Relaxed point defects in Cd3SSeTe (P63mc)

Each is one defect in a periodic cell, named by the atoms that it adds and removes. Nearby atoms may have rearranged, and its site needn't be the most stable one. Unless it was free, the lattice is the bulk crystal's, which may come from another functional.

One Cd vacancy (Cd41S14Se14Te14, charge -1, atomic moments summing to 0.6 μB), loosely relaxed in r2SCAN+rVV10:
83
Lattice="8.7043 7.5382 0 10.8804 -3.7691 0 4.3522 0 -21.352" pbc="T T T"
S 15.233 -1.265 -19.023
S 10.908 -1.274 -18.853
S 13.068 2.498 -18.851
S 17.383 2.503 -18.87
S 21.767 2.521 -18.854
S 15.248 6.298 -18.872
S 8.676 2.504 -18.849
Cd 13.172 -2.46 -18.207
Cd 15.232 1.129 -18.219
Cd 6.418 1.307 -18.206
Cd 10.878 1.256 -18.229
Cd 19.577 1.265 -18.23
Cd 13.076 5.022 -18.233
Cd 17.413 5.02 -18.225
Se 13.053 -2.515 -15.524
Se 6.525 1.253 -15.523
Se 10.874 1.261 -15.546
Se 15.233 1.257 -15.532
Se 19.582 1.26 -15.547
Se 13.058 5.025 -15.549
Se 17.406 5.025 -15.544
Cd 10.874 -1.256 -14.689
Cd 15.228 -1.258 -14.674
Cd 8.695 2.514 -14.683
Cd 13.054 2.51 -14.69
Cd 17.405 2.511 -14.681
Cd 10.88 6.275 -14.685
Cd 15.229 6.276 -14.679
Te 10.88 -1.257 -11.85
Te 6.525 -1.259 -11.838
Te 15.237 -1.253 -11.831
Te 8.7 2.514 -11.842
Te 13.063 2.516 -11.846
Te 17.412 2.507 -11.838
Te 10.888 6.273 -11.844
Cd 13.059 -2.513 -10.691
Cd 6.531 1.257 -10.666
Cd 10.886 1.263 -10.692
Cd 15.233 1.262 -10.663
Cd 8.713 5.031 -10.667
Cd 13.061 5.024 -10.663
Cd 17.412 5.027 -10.684
S 13.054 -2.511 -8.159
S 10.879 1.261 -8.161
S 17.41 5.027 -8.152
S 6.523 1.258 -8.129
S 15.231 1.26 -8.126
S 8.707 5.029 -8.131
S 13.06 5.028 -8.127
Cd 6.537 -1.26 -7.431
Cd 10.88 -1.253 -7.449
Cd 15.217 -1.26 -7.434
Cd 8.709 2.507 -7.44
Cd 13.042 2.508 -7.432
Cd 17.41 2.521 -7.436
Cd 10.881 6.294 -7.436
Se 6.562 -1.275 -4.776
Se 10.894 -1.227 -4.823
Se 4.316 2.492 -4.779
Se 8.704 2.5 -4.791
Se 13.02 2.499 -4.782
Se 17.406 2.526 -4.783
Se 10.887 6.301 -4.784
Cd 6.516 1.257 -3.925
Cd 15.222 1.255 -3.943
Cd 8.71 5.021 -3.934
Cd 13.067 5.025 -3.938
Cd 8.761 -2.499 -3.848
Cd 13.023 -2.509 -3.8
Cd 10.857 1.271 -3.771
Te 6.426 1.285 -1.102
Te 15.233 1.33 -1.115
Te 8.792 4.982 -1.116
Te 13.13 5.034 -1.107
Te 9.078 -2.378 -1.048
Te 12.649 -2.323 -1.027
Te 10.822 0.871 -1.021
Cd 8.79 2.425 -0.052
Cd 12.864 2.452 -0.072
Cd 10.948 6.45 -0.076
Cd 6.711 -1.285 -0.044
Cd 4.159 2.518 -0.037
Cd 17.495 2.587 -0.047

One interstitial S atom (Cd42S15Se14Te14, charge -2), relaxed in r2SCAN+rVV10:
85
Lattice="8.7043 7.5382 0 10.8804 -3.7691 0 4.3522 0 -21.352" pbc="T T T"
Cd 15.242 -1.328 -21.128
Cd 21.797 2.554 -21.115
Cd 15.171 6.318 -21.108
S 4.375 -0.008 -19.609
S 11.171 -1.231 -18.887
S 8.592 2.276 -18.872
S 17.394 2.512 -18.85
S 12.904 2.752 -18.881
S 15.286 -0.73 -18.675
S 21.258 2.319 -18.656
S 15.694 5.961 -18.658
Cd 13.348 -2.567 -18.301
Cd 6.359 1.023 -18.291
Cd 12.966 5.307 -18.308
Cd 10.885 1.259 -18.234
Cd 19.269 0.939 -18.124
Cd 15.088 1.681 -18.138
Cd 17.879 4.921 -18.135
Se 13.1 -2.517 -15.597
Se 6.515 1.25 -15.593
Se 13.062 5.066 -15.605
Se 10.884 1.265 -15.544
Se 15.209 1.365 -15.452
Se 19.516 1.196 -15.439
Se 17.527 5.005 -15.448
Cd 15.242 -1.208 -14.8
Cd 10.853 6.269 -14.804
Cd 15.28 6.264 -14.815
Cd 10.979 -1.242 -14.683
Cd 8.678 2.447 -14.675
Cd 13.01 2.589 -14.686
Cd 17.407 2.52 -14.578
Te 6.553 -1.244 -11.925
Te 15.256 -1.24 -11.918
Te 10.904 6.293 -11.919
Te 10.928 -1.247 -11.839
Te 8.716 2.503 -11.833
Te 13.062 2.542 -11.843
Te 17.428 2.523 -11.754
Cd 13.114 -2.518 -10.718
Cd 15.222 1.242 -10.699
Cd 6.519 1.251 -10.721
Cd 10.906 1.268 -10.689
Cd 8.771 5.035 -10.707
Cd 13.087 5.073 -10.72
Cd 17.421 5.084 -10.705
S 13.087 -2.504 -8.181
S 6.542 1.271 -8.183
S 10.906 1.274 -8.158
S 15.241 1.267 -8.164
S 8.738 5.039 -8.17
S 13.085 5.047 -8.183
S 17.431 5.056 -8.168
Cd 6.548 -1.236 -7.468
Cd 10.912 -1.245 -7.476
Cd 15.252 -1.244 -7.467
Cd 8.721 2.524 -7.485
Cd 13.075 2.538 -7.465
Cd 17.428 2.528 -7.502
Cd 10.909 6.294 -7.467
Se 17.423 2.52 -4.861
Se 6.543 -1.239 -4.831
Se 10.906 -1.236 -4.841
Se 4.375 2.526 -4.831
Se 8.726 2.519 -4.843
Se 13.08 2.529 -4.823
Se 10.911 6.287 -4.835
Cd 8.728 -2.501 -3.957
Cd 13.077 -2.503 -3.939
Cd 6.554 1.277 -3.931
Cd 10.903 1.281 -3.917
Cd 15.257 1.268 -3.921
Cd 8.723 5.038 -3.947
Cd 13.089 5.039 -3.903
Te 8.742 -2.524 -1.183
Te 2.168 1.249 -1.17
Te 8.695 5.079 -1.175
Te 10.885 1.177 -1.132
Te 6.538 1.264 -1.14
Te 15.297 1.318 -1.134
Te 12.979 5.062 -1.123
Cd 6.54 -1.307 -0.058
Cd 8.743 2.56 -0.054
Cd 4.325 2.542 -0.04
Cd 13.047 2.509 -0.025

One interstitial S atom (Cd42S15Se14Te14, charge -1, atomic moments summing to 0.7 μB), relaxed in r2SCAN+rVV10:
85
Lattice="8.7043 7.5382 0 10.8804 -3.7691 0 4.3522 0 -21.352" pbc="T T T"
Cd 15.247 -1.334 -21.126
Cd 21.844 2.595 -21.087
Cd 15.16 6.337 -21.081
S 4.397 -0.038 -19.626
S 11.173 -1.232 -18.873
S 8.59 2.288 -18.872
S 12.912 2.742 -18.884
S 17.389 2.511 -18.845
S 15.276 -0.761 -18.684
S 21.271 2.327 -18.652
S 15.697 5.961 -18.65
Cd 13.347 -2.581 -18.264
Cd 6.373 1.018 -18.258
Cd 12.969 5.289 -18.266
Cd 10.883 1.262 -18.209
Cd 19.27 0.952 -18.099
Cd 15.087 1.655 -18.113
Cd 17.882 4.919 -18.101
Se 13.101 -2.517 -15.582
Se 6.513 1.25 -15.584
Se 13.063 5.067 -15.589
Se 10.884 1.267 -15.539
Se 19.519 1.199 -15.437
Se 15.212 1.359 -15.449
Se 17.525 5.008 -15.439
Cd 15.242 -1.21 -14.772
Cd 10.853 6.269 -14.78
Cd 15.279 6.267 -14.789
Cd 10.976 -1.238 -14.665
Cd 8.678 2.45 -14.662
Cd 13.013 2.584 -14.674
Cd 17.408 2.52 -14.568
Te 6.552 -1.247 -11.915
Te 15.257 -1.244 -11.904
Te 10.903 6.291 -11.909
Te 10.928 -1.249 -11.831
Te 8.716 2.503 -11.829
Te 13.062 2.54 -11.841
Te 17.428 2.522 -11.751
Cd 13.112 -2.519 -10.717
Cd 6.523 1.249 -10.719
Cd 15.221 1.244 -10.702
Cd 10.905 1.268 -10.689
Cd 8.768 5.032 -10.705
Cd 13.085 5.068 -10.721
Cd 17.421 5.078 -10.705
S 13.084 -2.503 -8.177
S 6.539 1.268 -8.178
S 10.904 1.274 -8.154
S 15.237 1.267 -8.163
S 8.733 5.036 -8.165
S 13.08 5.043 -8.18
S 17.426 5.054 -8.164
Cd 6.542 -1.239 -7.488
Cd 10.908 -1.245 -7.499
Cd 15.249 -1.243 -7.491
Cd 8.717 2.52 -7.505
Cd 13.073 2.535 -7.48
Cd 17.424 2.527 -7.53
Cd 10.906 6.292 -7.497
Se 17.418 2.518 -4.873
Se 6.531 -1.248 -4.836
Se 10.899 -1.24 -4.849
Se 4.374 2.529 -4.839
Se 8.722 2.51 -4.85
Se 13.075 2.523 -4.823
Se 10.905 6.286 -4.849
Cd 8.723 -2.504 -4.004
Cd 13.077 -2.5 -3.991
Cd 6.548 1.268 -3.974
Cd 10.897 1.274 -3.95
Cd 15.257 1.271 -3.957
Cd 8.72 5.036 -4.009
Cd 13.074 5.035 -3.942
Te 8.711 -2.506 -1.2
Te 2.169 1.249 -1.194
Te 6.534 1.283 -1.156
Te 8.697 5.066 -1.207
Te 10.915 1.17 -1.142
Te 15.321 1.339 -1.141
Te 12.964 5.08 -1.132
Cd 6.529 -1.264 -0.021
Cd 13.065 2.539 -0.001
Cd 4.324 2.565 -0.023
Cd 8.771 2.552 -0.038

One interstitial Se atom (Cd42S14Se15Te14, charge -2), relaxed in r2SCAN+rVV10:
85
Lattice="8.7043 7.5382 0 10.8804 -3.7691 0 4.3522 0 -21.352" pbc="T T T"
Cd 15.252 -1.245 -21.102
Cd 21.727 2.542 -21.082
Cd 15.23 6.251 -21.097
Se 4.386 -0.005 -19.504
S 11.177 -1.209 -18.883
S 8.606 2.257 -18.869
S 12.867 2.755 -18.879
S 17.379 2.503 -18.843
S 15.299 -0.66 -18.657
S 15.739 5.867 -18.655
S 21.166 2.336 -18.632
Cd 13.354 -2.435 -18.225
Cd 6.516 0.893 -18.216
Cd 10.882 1.256 -18.205
Cd 12.816 5.249 -18.229
Cd 19.217 0.907 -18.118
Cd 15.059 1.73 -18.127
Cd 17.937 4.889 -18.129
Se 13.05 5.046 -15.552
Se 13.087 -2.513 -15.545
Se 6.525 1.234 -15.548
Se 10.877 1.255 -15.517
Se 19.496 1.177 -15.43
Se 15.199 1.372 -15.44
Se 17.532 4.993 -15.441
Cd 15.246 -1.2 -14.802
Cd 15.285 6.239 -14.797
Cd 10.826 6.255 -14.803
Cd 10.958 -1.244 -14.63
Cd 8.683 2.443 -14.628
Cd 17.4 2.514 -14.559
Cd 13 2.564 -14.635
Te 6.533 -1.259 -11.907
Te 15.242 -1.254 -11.909
Te 10.883 6.279 -11.912
Te 10.901 -1.256 -11.796
Te 8.7 2.503 -11.795
Te 13.045 2.527 -11.799
Te 17.413 2.515 -11.737
Cd 13.101 -2.533 -10.712
Cd 6.5 1.238 -10.707
Cd 15.216 1.223 -10.676
Cd 8.756 5.037 -10.676
Cd 13.061 5.068 -10.706
Cd 17.391 5.066 -10.677
Cd 10.882 1.26 -10.65
S 13.064 -2.518 -8.173
S 6.516 1.257 -8.169
S 13.059 5.038 -8.168
S 10.88 1.262 -8.122
S 15.223 1.254 -8.143
S 8.714 5.03 -8.143
S 17.407 5.039 -8.143
Cd 6.523 -1.25 -7.457
Cd 10.891 -1.263 -7.461
Cd 15.224 -1.259 -7.459
Cd 8.689 2.513 -7.465
Cd 13.055 2.527 -7.458
Cd 17.406 2.515 -7.471
Cd 10.886 6.286 -7.449
Se 6.531 -1.256 -4.82
Se 10.891 -1.255 -4.826
Se 4.356 2.515 -4.822
Se 8.702 2.514 -4.827
Se 13.061 2.517 -4.818
Se 17.406 2.513 -4.833
Se 10.885 6.28 -4.817
Cd 8.712 -2.51 -3.92
Cd 13.068 -2.51 -3.91
Cd 6.533 1.259 -3.932
Cd 10.882 1.264 -3.928
Cd 15.236 1.258 -3.916
Cd 8.702 5.026 -3.911
Cd 13.065 5.03 -3.912
Te 8.771 -2.529 -1.147
Te 2.126 1.213 -1.14
Te 10.856 1.216 -1.14
Te 6.519 1.262 -1.142
Te 15.267 1.286 -1.13
Te 13.024 5.044 -1.129
Te 8.679 5.11 -1.141
Cd 6.571 -1.299 -0.057
Cd 8.704 2.584 -0.056
Cd 4.287 2.503 -0.046
Cd 13.035 2.498 -0.01

One interstitial Se atom (Cd42S14Se15Te14, charge -1, atomic moments summing to 0.7 μB), loosely relaxed in r2SCAN+rVV10:
85
Lattice="8.7043 7.5382 0 10.8804 -3.7691 0 4.3522 0 -21.352" pbc="T T T"
Cd 15.248 -1.248 -21.19
Cd 21.739 2.576 -21.158
Cd 15.209 6.26 -21.135
Se 4.551 0.028 -19.574
S 11.084 -1.232 -18.855
S 8.646 2.33 -18.87
S 12.879 2.739 -18.867
S 17.363 2.432 -18.836
S 15.175 -0.797 -18.698
S 21.288 2.413 -18.674
S 15.672 5.863 -18.647
Cd 13.247 -2.515 -18.202
Cd 6.609 0.936 -18.162
Cd 10.884 1.252 -18.168
Cd 12.901 5.246 -18.198
Cd 19.313 0.985 -18.08
Cd 15.032 1.627 -18.113
Cd 17.872 4.823 -18.096
Se 13.084 -2.532 -15.527
Se 6.522 1.24 -15.528
Se 10.881 1.253 -15.502
Se 15.206 1.337 -15.453
Se 13.05 5.051 -15.538
Se 19.529 1.193 -15.421
Se 17.511 4.996 -15.441
Cd 15.231 -1.221 -14.748
Cd 15.272 6.248 -14.747
Cd 10.849 6.257 -14.706
Cd 10.955 -1.251 -14.627
Cd 8.689 2.45 -14.619
Cd 17.4 2.504 -14.568
Cd 13.015 2.559 -14.638
Te 6.535 -1.263 -11.887
Te 15.245 -1.252 -11.888
Te 10.883 6.281 -11.859
Te 10.903 -1.254 -11.803
Te 8.701 2.497 -11.798
Te 13.049 2.521 -11.813
Te 17.411 2.513 -11.755
Cd 13.095 -2.516 -10.697
Cd 6.506 1.237 -10.695
Cd 15.216 1.234 -10.678
Cd 10.889 1.26 -10.655
Cd 8.735 5.023 -10.671
Cd 13.07 5.051 -10.694
Cd 17.403 5.059 -10.674
S 13.063 -2.514 -8.162
S 6.521 1.255 -8.161
S 13.06 5.034 -8.16
S 10.882 1.261 -8.128
S 15.223 1.259 -8.146
S 8.708 5.026 -8.14
S 17.406 5.039 -8.142
Cd 6.521 -1.252 -7.459
Cd 10.887 -1.26 -7.469
Cd 15.229 -1.255 -7.474
Cd 8.694 2.51 -7.469
Cd 13.054 2.525 -7.462
Cd 17.404 2.517 -7.483
Cd 10.884 6.281 -7.469
Se 6.52 -1.262 -4.813
Se 10.881 -1.256 -4.826
Se 4.364 2.523 -4.833
Se 8.699 2.512 -4.822
Se 13.055 2.519 -4.814
Se 17.409 2.511 -4.835
Se 10.882 6.284 -4.827
Cd 8.708 -2.516 -3.951
Cd 13.073 -2.499 -3.962
Cd 6.527 1.254 -3.952
Cd 10.878 1.26 -3.951
Cd 15.236 1.263 -3.947
Cd 8.71 5.03 -3.947
Cd 13.049 5.029 -3.931
Te 8.713 -2.487 -1.153
Te 2.144 1.225 -1.185
Te 10.872 1.235 -1.147
Te 6.505 1.295 -1.146
Te 15.261 1.312 -1.145
Te 8.665 5.087 -1.147
Te 13.003 5.063 -1.124
Cd 6.526 -1.238 -0.023
Cd 4.275 2.544 -0.049
Cd 13.046 2.52 -0.003
Cd 8.715 2.558 -0.036

One interstitial Te atom (Cd42S14Se14Te15, charge -2), loosely relaxed in r2SCAN+rVV10:
85
Lattice="8.7043 7.5382 0 10.8804 -3.7691 0 4.3522 0 -21.352" pbc="T T T"
Cd 15.26 -1.16 -21.154
Cd 21.645 2.53 -21.117
Cd 15.283 6.19 -21.148
Te 4.399 0.012 -19.314
S 11.179 -1.163 -18.924
S 8.644 2.211 -18.91
S 17.377 2.487 -18.872
S 12.815 2.764 -18.917
S 15.305 -0.473 -18.745
S 20.98 2.311 -18.704
S 15.854 5.721 -18.743
Cd 13.398 -2.103 -18.152
Cd 10.895 1.258 -18.182
Cd 18.064 4.819 -18.153
Cd 6.812 0.649 -18.133
Cd 19.111 0.806 -18.133
Cd 15.035 1.887 -18.138
Cd 12.455 5.152 -18.15
Se 13.074 -2.491 -15.525
Se 6.563 1.223 -15.53
Se 19.488 1.166 -15.459
Se 10.88 1.252 -15.504
Se 15.196 1.38 -15.47
Se 13.027 5.018 -15.533
Se 17.537 4.988 -15.477
Cd 15.267 -1.197 -14.846
Cd 15.279 6.213 -14.821
Cd 10.807 6.261 -14.823
Cd 10.935 -1.243 -14.608
Cd 8.702 2.452 -14.6
Cd 13.005 2.543 -14.605
Cd 17.4 2.513 -14.585
Te 6.534 -1.265 -11.932
Te 15.248 -1.249 -11.948
Te 10.879 6.285 -11.934
Te 10.898 -1.258 -11.787
Te 8.71 2.508 -11.78
Te 13.056 2.519 -11.782
Te 17.416 2.515 -11.766
Cd 13.115 -2.528 -10.738
Cd 6.494 1.234 -10.737
Cd 15.235 1.21 -10.689
Cd 8.756 5.054 -10.689
Cd 13.058 5.077 -10.725
Cd 17.382 5.057 -10.687
Cd 10.889 1.256 -10.648
S 13.067 -2.517 -8.2
S 6.516 1.256 -8.2
S 15.232 1.251 -8.161
S 8.716 5.039 -8.161
S 13.058 5.044 -8.19
S 17.409 5.037 -8.159
S 10.88 1.259 -8.127
Cd 10.895 -1.268 -7.477
Cd 15.227 -1.264 -7.486
Cd 6.525 -1.248 -7.486
Cd 8.686 2.52 -7.502
Cd 13.061 2.529 -7.495
Cd 17.409 2.517 -7.482
Cd 10.888 6.291 -7.462
Se 6.536 -1.252 -4.854
Se 4.35 2.51 -4.854
Se 8.693 2.523 -4.866
Se 13.059 2.519 -4.861
Se 10.891 -1.263 -4.844
Se 17.409 2.517 -4.848
Se 10.879 6.282 -4.832
Cd 6.53 1.262 -3.976
Cd 10.875 1.266 -3.991
Cd 15.233 1.258 -3.97
Cd 13.067 5.031 -3.966
Cd 8.705 -2.506 -3.933
Cd 13.072 -2.507 -3.916
Cd 8.701 5.022 -3.918
Te 8.805 -2.535 -1.165
Te 2.099 1.187 -1.153
Te 15.235 1.244 -1.187
Te 6.517 1.261 -1.19
Te 10.836 1.275 -1.206
Te 13.077 5.026 -1.187
Te 8.659 5.145 -1.151
Cd 6.606 -1.289 -0.101
Cd 4.273 2.463 -0.088
Cd 8.674 2.612 -0.094
Cd 13.037 2.489 -0.032

One interstitial Te atom (Cd42S14Se14Te15, charge -1, atomic moments summing to 0.7 μB), loosely relaxed in r2SCAN+rVV10:
85
Lattice="8.7043 7.5382 0 10.8804 -3.7691 0 4.3522 0 -21.352" pbc="T T T"
Cd 10.871 -1.285 -21.344
Cd 13.09 2.517 -21.288
Cd 21.717 2.534 -21.281
Cd 15.185 6.328 -21.282
S 13.912 -0.3 -19.285
Te 15.425 -2.903 -19.103
S 8.89 2.312 -18.887
S 17.408 2.284 -18.883
S 10.647 -1.3 -18.829
S 21.367 2.422 -18.79
S 12.956 2.906 -18.801
S 15.461 5.903 -18.791
Cd 11.145 1.188 -18.227
Cd 12.915 5.415 -18.216
Cd 12.765 -2.525 -18.113
Cd 19.457 0.948 -18.118
Cd 15.096 1.546 -18.149
Cd 17.517 4.681 -18.055
Cd 7.071 0.841 -18.009
Se 13.063 -2.558 -15.478
Se 10.961 1.188 -15.543
Se 15.288 1.236 -15.514
Se 19.601 1.164 -15.461
Se 13.081 5.018 -15.541
Se 6.669 1.183 -15.417
Se 17.476 4.941 -15.412
Cd 15.295 -1.322 -14.804
Cd 13.098 2.494 -14.702
Cd 10.902 6.217 -14.677
Cd 10.925 -1.284 -14.596
Cd 8.836 2.443 -14.584
Cd 17.457 2.43 -14.58
Cd 15.259 6.186 -14.643
Te 15.265 -1.268 -11.936
Te 13.086 2.501 -11.866
Te 6.557 -1.275 -11.817
Te 10.916 -1.269 -11.781
Te 8.749 2.494 -11.778
Te 17.434 2.495 -11.772
Te 10.909 6.271 -11.847
Cd 13.134 -2.519 -10.703
Cd 15.238 1.21 -10.705
Cd 6.524 1.259 -10.713
Cd 10.94 1.254 -10.654
Cd 8.754 5.026 -10.667
Cd 13.079 5.007 -10.695
Cd 17.434 5.025 -10.652
S 13.088 -2.516 -8.173
S 15.24 1.243 -8.179
S 6.54 1.264 -8.185
S 13.066 5.028 -8.171
S 10.902 1.259 -8.131
S 8.726 5.032 -8.147
S 17.422 5.027 -8.129
Cd 10.91 -1.266 -7.48
Cd 15.253 -1.261 -7.475
Cd 6.528 -1.244 -7.504
Cd 8.709 2.516 -7.49
Cd 13.082 2.519 -7.493
Cd 17.412 2.498 -7.498
Cd 10.897 6.283 -7.471
Se 6.508 -1.228 -4.866
Se 8.696 2.548 -4.851
Se 13.097 2.533 -4.859
Se 17.418 2.494 -4.861
Se 10.903 -1.259 -4.845
Se 4.391 2.514 -4.842
Se 10.889 6.273 -4.834
Cd 8.688 -2.511 -4.066
Cd 10.894 1.289 -4.065
Cd 13.103 -2.515 -3.984
Cd 15.246 1.254 -3.967
Cd 6.561 1.263 -3.934
Cd 13.071 5.032 -3.944
Cd 8.713 5.052 -3.917
Te 8.609 -2.565 -1.277
Te 10.873 1.345 -1.279
Te 15.241 1.227 -1.171
Te 2.111 1.278 -1.214
Te 13.003 5.061 -1.151
Te 6.569 1.247 -1.131
Te 8.667 5.048 -1.116
Cd 10.722 -1.172 -0.125
Cd 4.317 2.45 -0.063
Cd 13.062 2.51 -0.061

One interstitial Cd atom (Cd43S14Se14Te14, charge +2), relaxed in r2SCAN+rVV10:
85
Lattice="8.7043 7.5382 0 10.8804 -3.7691 0 4.3522 0 -21.352" pbc="T T T"
Cd 10.895 -1.261 -21.338
Cd 15.226 -1.256 -21.328
Cd 8.693 2.5 -21.336
Cd 13.043 2.522 -21.346
Cd 21.758 2.511 -21.321
Cd 15.232 6.284 -21.321
S 10.913 -1.264 -18.792
S 15.237 -1.258 -18.778
S 8.695 2.486 -18.791
S 13.045 2.526 -18.801
S 17.409 2.508 -18.833
S 21.76 2.507 -18.77
S 15.237 6.274 -18.771
Cd 13.075 -2.519 -18.163
Cd 6.524 1.248 -18.168
Cd 19.572 1.239 -18.24
Cd 10.886 1.251 -18.192
Cd 15.229 1.271 -18.244
Cd 13.06 5.027 -18.171
Cd 17.435 5.018 -18.245
Se 19.477 1.16 -15.556
Se 15.192 1.395 -15.561
Se 17.55 4.993 -15.561
Se 6.468 1.22 -15.454
Se 10.877 1.252 -15.516
Se 13.056 5.078 -15.459
Se 13.132 -2.547 -15.445
Cd 15.244 -1.051 -14.761
Cd 10.713 6.172 -14.792
Cd 15.396 6.174 -14.79
Cd 8.689 2.438 -14.65
Cd 17.399 2.518 -14.672
Cd 10.954 -1.237 -14.647
Cd 12.993 2.544 -14.639
Cd 4.346 0.013 -13.168
Te 6.571 -1.295 -11.856
Te 10.838 6.245 -11.85
Te 10.876 -1.22 -11.829
Te 15.253 -1.191 -11.828
Te 8.751 2.519 -11.832
Te 13.036 2.464 -11.823
Te 17.391 2.539 -11.847
Cd 13.017 -2.483 -10.626
Cd 6.605 1.28 -10.627
Cd 10.881 1.26 -10.561
Cd 15.234 1.421 -10.552
Cd 13.059 4.949 -10.618
Cd 8.551 4.96 -10.581
Cd 17.558 4.978 -10.562
S 13.054 -2.515 -8.131
S 6.529 1.259 -8.133
S 10.879 1.259 -8.073
S 15.237 1.25 -8.083
S 8.707 5.036 -8.106
S 13.058 5.024 -8.125
S 17.397 5.032 -8.093
Cd 10.885 -1.258 -7.389
Cd 15.229 -1.278 -7.41
Cd 6.508 -1.242 -7.405
Cd 8.697 2.513 -7.389
Cd 13.052 2.517 -7.377
Cd 17.411 2.515 -7.373
Cd 10.892 6.287 -7.413
Se 6.529 -1.258 -4.781
Se 10.886 -1.263 -4.766
Se 4.351 2.506 -4.784
Se 8.699 2.514 -4.767
Se 13.061 2.514 -4.754
Se 17.412 2.509 -4.755
Se 10.884 6.279 -4.787
Cd 8.706 -2.509 -3.922
Cd 13.063 -2.518 -3.92
Cd 15.237 1.246 -3.919
Cd 6.526 1.254 -3.921
Cd 10.879 1.256 -3.928
Cd 8.716 5.029 -3.917
Cd 13.059 5.034 -3.917
Te 8.71 -2.52 -1.112
Te 2.166 1.258 -1.109
Te 6.522 1.255 -1.11
Te 10.865 1.253 -1.115
Te 15.239 1.252 -1.108
Te 8.707 5.039 -1.106
Te 13.059 5.039 -1.107
Cd 13.049 2.509 -0.024

S in place of one Cd atom (Cd41S15Se14Te14, charge +1, atomic moments summing to 0.6 μB), relaxed in r2SCAN+rVV10:
84
Lattice="8.7043 7.5382 0 10.8804 -3.7691 0 4.3522 0 -21.352" pbc="T T T"
Cd 12.903 2.467 -21.26
Cd 17.364 2.453 -21.279
Cd 21.869 2.476 -21.283
Cd 8.645 2.64 -21.252
Cd 15.304 6.252 -21.285
Cd 10.917 -1.191 -21.234
S 15.239 -1.242 -18.855
S 10.908 -1.258 -18.757
S 8.682 2.526 -18.771
S 13.053 2.508 -18.776
S 17.386 2.508 -18.785
S 21.775 2.539 -18.794
S 15.249 6.307 -18.793
Cd 13.173 -2.453 -18.097
Cd 15.228 1.158 -18.101
Cd 6.433 1.318 -18.102
Cd 10.868 1.269 -18.093
Cd 19.589 1.286 -18.11
Cd 13.073 5.035 -18.119
Cd 17.414 5.027 -18.109
Se 13.042 -2.512 -15.457
Se 6.533 1.254 -15.46
Se 10.872 1.265 -15.459
Se 15.23 1.275 -15.459
Se 19.585 1.269 -15.473
Se 13.056 5.035 -15.481
Se 17.409 5.031 -15.473
Cd 10.872 -1.252 -14.614
Cd 15.226 -1.253 -14.649
Cd 8.693 2.523 -14.62
Cd 13.051 2.522 -14.627
Cd 17.405 2.518 -14.617
Cd 10.881 6.284 -14.618
Cd 15.231 6.28 -14.621
Te 6.536 -1.26 -11.804
Te 10.884 -1.262 -11.796
Te 15.233 -1.258 -11.82
Te 8.709 2.511 -11.804
Te 13.058 2.507 -11.81
Te 17.415 2.513 -11.799
Te 10.89 6.284 -11.803
Cd 13.069 -2.509 -10.667
Cd 6.526 1.26 -10.683
Cd 10.886 1.258 -10.667
Cd 15.236 1.253 -10.677
Cd 8.715 5.027 -10.672
Cd 13.064 5.021 -10.675
Cd 17.415 5.025 -10.654
S 13.061 -2.515 -8.126
S 6.53 1.261 -8.146
S 10.882 1.263 -8.128
S 15.23 1.26 -8.14
S 8.709 5.026 -8.136
S 13.058 5.021 -8.139
S 17.412 5.025 -8.114
Cd 6.52 -1.251 -7.522
Cd 10.886 -1.251 -7.508
Cd 15.237 -1.252 -7.516
Cd 8.699 2.514 -7.508
Cd 13.057 2.513 -7.496
Cd 17.41 2.499 -7.512
Cd 10.886 6.273 -7.507
Se 6.499 -1.244 -4.851
Se 10.89 -1.244 -4.831
Se 4.371 2.52 -4.845
Se 8.689 2.52 -4.837
Se 13.063 2.516 -4.825
Se 17.404 2.475 -4.84
Se 10.882 6.247 -4.836
Cd 8.693 -2.521 -4.175
Cd 13.079 -2.53 -4.123
Cd 15.222 1.248 -3.991
Cd 6.537 1.258 -4.003
Cd 10.874 1.284 -4.047
Cd 8.703 5.026 -3.984
Cd 13.059 5.022 -3.978
Te 8.69 -2.522 -1.281
Te 10.783 1.246 -1.188
Te 2.168 1.251 -1.246
Te 6.378 1.267 -1.159
Te 15.263 1.346 -1.15
Te 8.798 4.972 -1.14
Te 13.147 4.993 -1.128
S 10.845 -1.354 -0.75
